Relaxed point defects in MnTe (F-43m)

Each is one defect in a periodic cell, named by the atoms that it adds and removes. Nearby atoms may have rearranged, and its site needn't be the most stable one. Unless it was free, the lattice is the bulk crystal's, which may come from another functional.

One interstitial H atom (HMn4Te4, net moment 1 μB), relaxed in r2SCAN+rVV10 with the lattice free:
9
Lattice="0.0004 6.116 -0.1922 3.2201 2.8655 5.8994 12.8796 11.8466 11.6062" pbc="T T T"
Mn 3.331 3.03 5.815
Mn 6.413 6.326 6.133
Te 5.065 10.474 7.226
H 5.699 7.416 7.322
Mn 6.413 8.506 8.51
Mn 9.771 11.802 8.828
Te 7.995 10.213 10.101
Te 11.215 13.601 10.249
Te 11.756 16.397 13.029
